Relaxed surfaces of Dy2Se5 (Cmcm)

Miller indices refer to the conventional cell with roughly a = 4.0 Å, b = 42.6 Å, c = 4.0 Å. A slab's termination, or an adsorbate's site, needn't be the most stable one. Unless it was free, the lattice is the bulk crystal's, which may come from another functional.

A (010) slab (4 Dy and 10 Se atoms), relaxed in RPBE:
14
Lattice="3.937 0 0 0 3.9665 0 0 0 32.2873" pbc="T T F"
Se 1.969 0.992 7.422
Se 0 2.975 7.421
Dy 1.969 2.975 9.762
Se 0 0.992 10.704
Se 1.969 2.975 12.916
Dy 0 0.992 13.72
Se 1.969 0.992 16.144
Se 0 2.975 16.144
Dy 1.969 2.975 18.568
Se 0 0.992 19.371
Se 1.969 2.975 21.583
Dy 0 0.992 22.526
Se 1.969 0.992 24.866
Se 0 2.975 24.865

A (010) slab with H added as an adsorbate (8 Dy, 1 H and 20 Se atoms), relaxed in RPBE with the first 20 atoms held:
29
Lattice="3.937 3.9665 0 -3.937 3.9665 0 0 0 32.2873" pbc="T T F"
Se 0 2.975 6.171
Se -1.969 4.958 6.172
Se 1.969 4.958 6.172
Se 0 6.941 6.171
Dy -1.969 2.975 8.512
Dy 1.969 2.975 8.512
Se 0 0.992 9.454
Se 0 4.958 9.454
Se -1.969 2.975 11.666
Se 1.969 2.975 11.666
Dy 0 0.992 12.47
Dy 0 4.958 12.47
Se 0 2.975 14.894
Se -1.969 4.958 14.894
Se 1.969 4.958 14.894
Se 0 6.941 14.894
Dy -1.969 2.975 17.318
Dy 1.969 2.975 17.318
Se 0 0.992 18.121
Se 0 4.958 18.121
Se -1.991 2.996 20.341
Se 1.991 2.954 20.353
Dy 0.046 4.908 21.243
Dy -0.044 1.038 21.29
Se -0.043 3.026 23.586
Se 1.92 5.003 23.586
Se -1.967 5.077 23.611
Se -0.115 6.942 23.608
H -2.88 3.893 24.412

A (010) slab with H added as an adsorbate (8 Dy, 1 H and 20 Se atoms), relaxed in RPBE with the first 20 atoms held:
29
Lattice="3.937 3.9665 0 -3.937 3.9665 0 0 0 32.2873" pbc="T T F"
Se 0 2.975 6.171
Se -1.969 4.958 6.172
Se 1.969 4.958 6.172
Se 0 6.941 6.171
Dy -1.969 2.975 8.512
Dy 1.969 2.975 8.512
Se 0 0.992 9.454
Se 0 4.958 9.454
Se -1.969 2.975 11.666
Se 1.969 2.975 11.666
Dy 0 0.992 12.47
Dy 0 4.958 12.47
Se 0 2.975 14.894
Se -1.969 4.958 14.894
Se 1.969 4.958 14.894
Se 0 6.941 14.894
Dy -1.969 2.975 17.318
Dy 1.969 2.975 17.318
Se 0 0.992 18.121
Se 0 4.958 18.121
Se -1.905 2.975 20.361
Se 1.905 2.975 20.361
Dy 0 0.87 21.261
Dy 0 5.08 21.261
Se 0 2.975 23.515
Se -1.969 4.958 23.57
Se 1.969 4.958 23.57
Se 0 6.941 23.571
H 0 2.975 24.992

A (010) slab with OH added as an adsorbate (8 Dy, 1 H, 1 O and 20 Se atoms), relaxed in RPBE with the first 20 atoms held:
30
Lattice="3.937 3.9665 0 -3.937 3.9665 0 0 0 32.2873" pbc="T T F"
Se 0 2.975 6.171
Se -1.969 4.958 6.172
Se 1.969 4.958 6.172
Se 0 6.941 6.171
Dy -1.969 2.975 8.512
Dy 1.969 2.975 8.512
Se 0 0.992 9.454
Se 0 4.958 9.454
Se -1.969 2.975 11.666
Se 1.969 2.975 11.666
Dy 0 0.992 12.47
Dy 0 4.958 12.47
Se 0 2.975 14.894
Se -1.969 4.958 14.894
Se 1.969 4.958 14.894
Se 0 6.941 14.894
Dy -1.969 2.975 17.318
Dy 1.969 2.975 17.318
Se 0 0.992 18.121
Se 0 4.958 18.121
Se -1.969 3.025 20.252
Se 1.969 2.905 20.351
Dy -0.091 0.978 21.335
Dy 0.091 4.945 21.335
O 1.969 5.284 22.567
H 1.969 4.896 23.474
Se -1.969 4.707 23.69
Se 0.069 2.879 23.926
Se -0.069 6.845 23.926
Se 1.969 3.669 25.222
